Relaxed structures from a DFT study of the reaction In* + WF6(g) → [1 W in In's place, with 3 F adsorbed]* + InF3(g) at a top In atom (originally bonded to 5 O) on bare bixbyite In2O3(111)

They can include metastable forms and reference structures, such as a clean host or a free molecule. Learned potentials proposed many of the starting structures, and made any amorphous part.

A slab (F3In47O72W), relaxed in r2SCAN+rVV10 with the first 40 atoms held:
123
Lattice="14.3236 0 0 -7.1618 12.4046 0 0 0 27.5" pbc="T T F"
O -0.072 6.263 6
O 1.769 9.211 6
O -1.705 9.331 6
O 3.417 6.011 6.369
O -3.668 6.436 6.37
O 0.243 12.359 6.369
O 10.505 0.03 6.508
O 8.788 2.981 6.468
O 1.933 3.287 6.508
O 5.347 3.3 6.468
O 7.343 6.12 6.468
O 9.039 9.083 6.508
In -0.003 8.268 6.784
In 6.966 1.944 6.857
In 9.152 5.06 6.857
In 5.36 5.396 6.857
In -1.804 5.543 6.966
In 3.259 8.071 6.965
In -1.463 11.191 6.966
In 10.611 2.016 7.104
In 3.6 2.203 7.105
In 1.517 5.307 7.093
In 7.267 8.181 7.105
In -3.327 8.433 7.094
In 1.802 11.065 7.093
In 0.326 2.225 7.333
In -5.4 11.005 7.333
In 5.066 11.575 7.333
O 1.904 0.682 7.372
O 12.775 1.308 7.37
O 6.798 10.41 7.373
O 5.116 0.781 7.595
O 11.085 4.04 7.595
O 5.277 7.579 7.595
O -0.346 4.232 7.854
O 3.665 9.989 7.854
O -3.326 10.585 7.854
O 1.596 7.308 8.069
O -1.633 7.364 8.07
O 0.03 10.133 8.069
O 8.8 5.188 8.929
O 7.168 2.215 8.984
O 5.44 4.998 8.967
O 10.515 1.84 9.237
O 7.445 8.193 9.236
O 3.575 2.373 9.257
O 1.879 4.866 9.312
O -3.924 8.31 9.301
O 1.984 11.657 9.359
O 0.315 1.97 9.501
O -5.598 11.186 9.496
O 5.308 11.671 9.482
In 5.391 1.163 9.733
In 10.565 4.039 9.768
In 5.543 7.141 9.794
In 2.064 0.873 9.914
In 12.561 1.33 9.912
In 7.198 4.17 9.914
In 6.886 10.216 9.922
In -0.039 4.133 9.965
In -3.606 10.316 9.966
In 3.595 10.363 9.988
In 3.727 4.322 10.058
In 1.688 6.929 10.115
In 8.969 6.99 10.108
In -2.068 7.444 10.115
In 0.315 10.425 10.11
In 8.718 1.167 10.175
O -0.341 6.258 10.441
O -1.596 9.551 10.445
O 1.923 9.007 10.453
O -1.941 3.374 10.603
O 5.191 9.046 10.627
O -3.247 12.358 10.58
O 10.832 5.922 10.735
O 3.74 6.419 10.737
O 6.876 0.033 10.765
O 8.869 3.317 10.952
O 6.962 6.001 11.004
O 5.641 2.995 11.161
O 12.678 0.941 11.973
O 1.889 1.108 12.028
O 7.198 10.513 11.978
O 3.433 4.015 12.122
O 0.323 4.078 12.067
O 9.042 7.551 12.1
O -3.819 10.11 12.098
O 3.482 10.695 12.119
O 9.017 0.933 12.271
O 1.462 6.981 12.473
O -1.884 7.614 12.473
O 0.349 10.109 12.48
In -0.399 6.038 12.6
In 2.152 9.072 12.611
In -1.783 9.672 12.602
In -3.772 12.194 12.824
In -1.559 2.972 12.894
In 3.399 6.086 12.916
In 5.38 9.579 12.906
In 0.224 12.194 12.947
In 9.115 3.03 13.037
W 5.331 3.248 12.956
In -3.647 6.373 12.971
In 7.403 6.406 13.023
In 1.769 2.971 13.105
In 0.001 0.006 13.217
In 10.932 0.139 13.203
In 8.744 9.413 13.183
O -2.037 5.017 13.38
O 3.84 8.096 13.37
O -1.773 11.662 13.376
O 6.935 2.627 13.505
O 5.444 5.019 13.454
O 8.974 5.084 13.474
O 4.176 2.089 13.658
O 10.91 2.25 13.691
O 6.916 8.288 13.688
O 0.084 2.038 13.949
O -5.394 11.41 13.958
O 5.4 11.429 13.996
F 2.274 4.787 14.263
F -4.122 8.075 14.298
F 1.838 11.809 14.318

A slab (F3In47O72W), relaxed in r2SCAN+rVV10 with the first 40 atoms held:
123
Lattice="14.3236 0 0 -7.1618 12.4046 0 0 0 27.5" pbc="T T F"
O -0.072 6.263 6
O 1.769 9.211 6
O -1.705 9.331 6
O 3.417 6.011 6.369
O -3.668 6.436 6.37
O 0.243 12.359 6.369
O 10.505 0.03 6.508
O 8.788 2.981 6.468
O 1.933 3.287 6.508
O 5.347 3.3 6.468
O 7.343 6.12 6.468
O 9.039 9.083 6.508
In -0.003 8.268 6.784
In 6.966 1.944 6.857
In 9.152 5.06 6.857
In 5.36 5.396 6.857
In -1.804 5.543 6.966
In 3.259 8.071 6.965
In -1.463 11.191 6.966
In 10.611 2.016 7.104
In 3.6 2.203 7.105
In 1.517 5.307 7.093
In 7.267 8.181 7.105
In -3.327 8.433 7.094
In 1.802 11.065 7.093
In 0.326 2.225 7.333
In -5.4 11.005 7.333
In 5.066 11.575 7.333
O 1.904 0.682 7.372
O 12.775 1.308 7.37
O 6.798 10.41 7.373
O 5.116 0.781 7.595
O 11.085 4.04 7.595
O 5.277 7.579 7.595
O -0.346 4.232 7.854
O 3.665 9.989 7.854
O -3.326 10.585 7.854
O 1.596 7.308 8.069
O -1.633 7.364 8.07
O 0.03 10.133 8.069
O 8.8 5.188 8.929
O 7.168 2.215 8.984
O 5.44 4.998 8.966
O 10.515 1.84 9.237
O 7.445 8.193 9.236
O 3.575 2.373 9.257
O 1.879 4.865 9.312
O -3.924 8.31 9.301
O 1.984 11.657 9.36
O 0.315 1.97 9.501
O -5.598 11.186 9.496
O 5.308 11.671 9.482
In 5.391 1.163 9.733
In 10.565 4.039 9.768
In 5.543 7.142 9.794
In 2.063 0.873 9.914
In 12.561 1.33 9.912
In 7.198 4.17 9.914
In 6.886 10.216 9.922
In -0.039 4.133 9.965
In -3.606 10.316 9.966
In 3.595 10.363 9.988
In 3.727 4.322 10.058
In 1.688 6.929 10.115
In 8.969 6.99 10.108
In -2.068 7.444 10.115
In 0.315 10.425 10.11
In 8.718 1.167 10.175
O -0.341 6.258 10.441
O -1.596 9.551 10.445
O 1.923 9.007 10.453
O -1.941 3.374 10.603
O 5.191 9.046 10.627
O -3.247 12.359 10.58
O 10.832 5.922 10.735
O 3.741 6.418 10.737
O 6.876 0.033 10.765
O 8.869 3.317 10.952
O 6.962 6.001 11.004
O 5.641 2.995 11.161
O 12.678 0.941 11.973
O 1.888 1.108 12.028
O 7.198 10.513 11.978
O 3.433 4.014 12.122
O 0.323 4.078 12.067
O 9.042 7.551 12.1
O -3.819 10.11 12.098
O 3.482 10.696 12.118
O 9.016 0.933 12.271
O 1.463 6.98 12.473
O -1.884 7.614 12.473
O 0.349 10.109 12.48
In -0.399 6.038 12.6
In 2.153 9.072 12.611
In -1.784 9.672 12.602
In -3.772 12.194 12.824
In -1.559 2.972 12.894
In 3.4 6.086 12.916
In 5.38 9.579 12.906
In 0.224 12.194 12.947
In 9.114 3.031 13.037
W 5.33 3.248 12.956
In -3.647 6.373 12.97
In 7.403 6.407 13.023
In 1.769 2.971 13.105
In 0.001 0.006 13.217
In 10.932 0.139 13.203
In 8.744 9.413 13.183
O -2.036 5.018 13.38
O 3.84 8.097 13.37
O -1.773 11.662 13.376
O 6.935 2.629 13.505
O 5.443 5.019 13.455
O 8.974 5.084 13.474
O 4.176 2.088 13.657
O 10.91 2.25 13.691
O 6.916 8.288 13.689
O 0.084 2.038 13.949
O -5.394 11.41 13.958
O 5.4 11.429 13.996
F 2.274 4.786 14.263
F -4.122 8.076 14.298
F 1.838 11.809 14.318

A slab (F3In47O72W), relaxed in r2SCAN+rVV10 with the first 40 atoms held:
123
Lattice="14.3236 0 0 -7.1618 12.4046 0 0 0 27.5" pbc="T T F"
O -0.072 6.263 6
O 1.769 9.211 6
O -1.705 9.331 6
O 3.417 6.011 6.369
O -3.668 6.436 6.37
O 0.243 12.359 6.369
O 10.505 0.03 6.508
O 8.788 2.981 6.468
O 1.933 3.287 6.508
O 5.347 3.3 6.468
O 7.343 6.12 6.468
O 9.039 9.083 6.508
In -0.003 8.268 6.784
In 6.966 1.944 6.857
In 9.152 5.06 6.857
In 5.36 5.396 6.857
In -1.804 5.543 6.966
In 3.259 8.071 6.965
In -1.463 11.191 6.966
In 10.611 2.016 7.104
In 3.6 2.203 7.105
In 1.517 5.307 7.093
In 7.267 8.181 7.105
In -3.327 8.433 7.094
In 1.802 11.065 7.093
In 0.326 2.225 7.333
In -5.4 11.005 7.333
In 5.066 11.575 7.333
O 1.904 0.682 7.372
O 12.775 1.308 7.37
O 6.798 10.41 7.373
O 5.116 0.781 7.595
O 11.085 4.04 7.595
O 5.277 7.579 7.595
O -0.346 4.232 7.854
O 3.665 9.989 7.854
O -3.326 10.585 7.854
O 1.596 7.308 8.069
O -1.633 7.364 8.07
O 0.03 10.133 8.069
O 8.8 5.188 8.929
O 7.168 2.215 8.984
O 5.44 4.998 8.966
O 10.515 1.84 9.237
O 7.445 8.193 9.236
O 3.575 2.373 9.257
O 1.879 4.865 9.312
O -3.924 8.309 9.301
O 1.984 11.657 9.36
O 0.315 1.97 9.501
O -5.599 11.186 9.496
O 5.308 11.671 9.482
In 5.39 1.163 9.733
In 10.565 4.039 9.768
In 5.543 7.142 9.793
In 2.063 0.873 9.914
In 12.561 1.33 9.912
In 7.198 4.17 9.914
In 6.886 10.216 9.922
In -0.039 4.132 9.965
In -3.606 10.315 9.966
In 3.594 10.363 9.988
In 3.728 4.322 10.058
In 1.688 6.928 10.115
In 8.969 6.989 10.108
In -2.068 7.444 10.115
In 0.315 10.425 10.11
In 8.718 1.167 10.175
O -0.341 6.258 10.441
O -1.596 9.551 10.445
O 1.923 9.007 10.453
O -1.941 3.374 10.604
O 5.19 9.046 10.627
O -3.247 12.359 10.58
O 10.831 5.922 10.735
O 3.741 6.418 10.737
O 6.876 0.033 10.766
O 8.869 3.317 10.952
O 6.962 6.002 11.004
O 5.64 2.996 11.16
O 12.678 0.941 11.973
O 1.889 1.109 12.029
O 7.197 10.513 11.978
O 3.433 4.015 12.122
O 0.323 4.078 12.067
O 9.042 7.551 12.101
O -3.82 10.11 12.098
O 3.482 10.696 12.118
O 9.015 0.934 12.272
O 1.463 6.98 12.472
O -1.884 7.614 12.473
O 0.348 10.109 12.48
In -0.399 6.038 12.6
In 2.152 9.072 12.61
In -1.784 9.672 12.602
In -3.773 12.194 12.824
In -1.559 2.972 12.893
In 3.401 6.086 12.916
In 5.38 9.579 12.906
In 0.223 12.194 12.947
In 9.114 3.031 13.037
W 5.329 3.251 12.956
In -3.647 6.373 12.971
In 7.402 6.406 13.024
In 1.768 2.971 13.106
In 0 0.007 13.217
In 10.931 0.139 13.204
In 8.744 9.413 13.183
O -2.037 5.018 13.38
O 3.84 8.097 13.37
O -1.774 11.662 13.376
O 6.934 2.632 13.504
O 5.443 5.022 13.455
O 8.974 5.084 13.474
O 4.176 2.092 13.66
O 10.91 2.25 13.691
O 6.916 8.288 13.688
O 0.083 2.038 13.949
O -5.395 11.411 13.957
O 5.399 11.429 13.996
F 2.275 4.787 14.263
F -4.121 8.077 14.298
F 1.838 11.808 14.317

A slab (F3In47O72W), relaxed in r2SCAN+rVV10 with the first 40 atoms held:
123
Lattice="14.3236 0 0 -7.1618 12.4046 0 0 0 27.5" pbc="T T F"
O -0.072 6.263 6
O 1.769 9.211 6
O -1.705 9.331 6
O 3.417 6.011 6.369
O -3.668 6.436 6.37
O 0.243 12.359 6.369
O 10.505 0.03 6.508
O 8.788 2.981 6.468
O 1.933 3.287 6.508
O 5.347 3.3 6.468
O 7.343 6.12 6.468
O 9.039 9.083 6.508
In -0.003 8.268 6.784
In 6.966 1.944 6.857
In 9.152 5.06 6.857
In 5.36 5.396 6.857
In -1.804 5.543 6.966
In 3.259 8.071 6.965
In -1.463 11.191 6.966
In 10.611 2.016 7.104
In 3.6 2.203 7.105
In 1.517 5.307 7.093
In 7.267 8.181 7.105
In -3.327 8.433 7.094
In 1.802 11.065 7.093
In 0.326 2.225 7.333
In -5.4 11.005 7.333
In 5.066 11.575 7.333
O 1.904 0.682 7.372
O 12.775 1.308 7.37
O 6.798 10.41 7.373
O 5.116 0.781 7.595
O 11.085 4.04 7.595
O 5.277 7.579 7.595
O -0.346 4.232 7.854
O 3.665 9.989 7.854
O -3.326 10.585 7.854
O 1.596 7.308 8.069
O -1.633 7.364 8.07
O 0.03 10.133 8.069
O 8.807 5.195 8.935
O 7.177 2.216 8.988
O 5.47 5.016 8.982
O 10.506 1.823 9.239
O 3.589 2.401 9.247
O 7.458 8.2 9.248
O 1.887 4.872 9.308
O -3.926 8.298 9.311
O 1.964 11.639 9.369
O 0.314 1.971 9.495
O -5.608 11.203 9.481
O 5.298 11.67 9.479
In 5.402 1.181 9.731
In 10.558 4.009 9.75
In 5.563 7.152 9.796
In 2.072 0.887 9.897
In 12.563 1.325 9.907
In 7.22 4.176 9.922
In 6.886 10.232 9.92
In -3.589 10.335 9.938
In -0.033 4.129 9.959
In 3.578 10.356 9.988
In 3.738 4.339 10.053
In 1.697 6.933 10.116
In -2.053 7.453 10.117
In 0.267 10.391 10.133
In 8.708 1.141 10.192
In 8.976 7.005 10.16
O -0.329 6.249 10.431
O 1.904 9.008 10.47
O -1.633 9.537 10.507
O -3.24 12.394 10.545
O -1.941 3.367 10.603
O 5.194 9.054 10.627
O 10.833 5.89 10.701
O 3.759 6.434 10.73
O 6.865 0.012 10.766
O 8.876 3.3 10.965
O 7.037 6.04 11.02
O 5.669 3.012 11.174
O 12.678 0.923 11.968
O 1.905 1.15 12.006
O -3.912 10.205 11.989
O 7.192 10.519 11.98
O 3.456 4.041 12.12
O 0.343 4.065 12.051
O 3.466 10.693 12.111
O 9.17 7.529 12.239
O 8.958 0.904 12.306
O -1.894 7.526 12.432
O 1.484 6.974 12.471
O 0.26 10.018 12.526
In -0.36 6.018 12.592
In 2.121 9.088 12.637
In -1.984 9.586 12.743
In -3.778 12.233 12.798
In -1.546 2.933 12.883
In 3.421 6.109 12.914
In -3.579 6.204 12.86
In 5.386 9.578 12.901
In 0.182 12.095 12.94
W 5.335 3.29 12.961
In 1.786 2.98 13.107
In 9.093 2.985 13.052
In 7.441 6.406 13.059
In 14.312 0.01 13.225
In 10.911 0.114 13.206
In 8.781 9.482 13.177
O -1.979 4.96 13.404
O 5.458 5.077 13.443
O 3.838 8.121 13.373
O -1.824 11.636 13.38
O 6.935 2.706 13.543
O 9.008 5.053 13.491
O 4.186 2.129 13.667
O 10.905 2.222 13.678
O 6.971 8.307 13.684
O 0.094 2.038 13.947
O 5.389 11.421 13.998
O -5.403 11.471 13.956
F -3.598 8.837 14.173
F 2.283 4.793 14.258
F 1.835 11.699 14.29
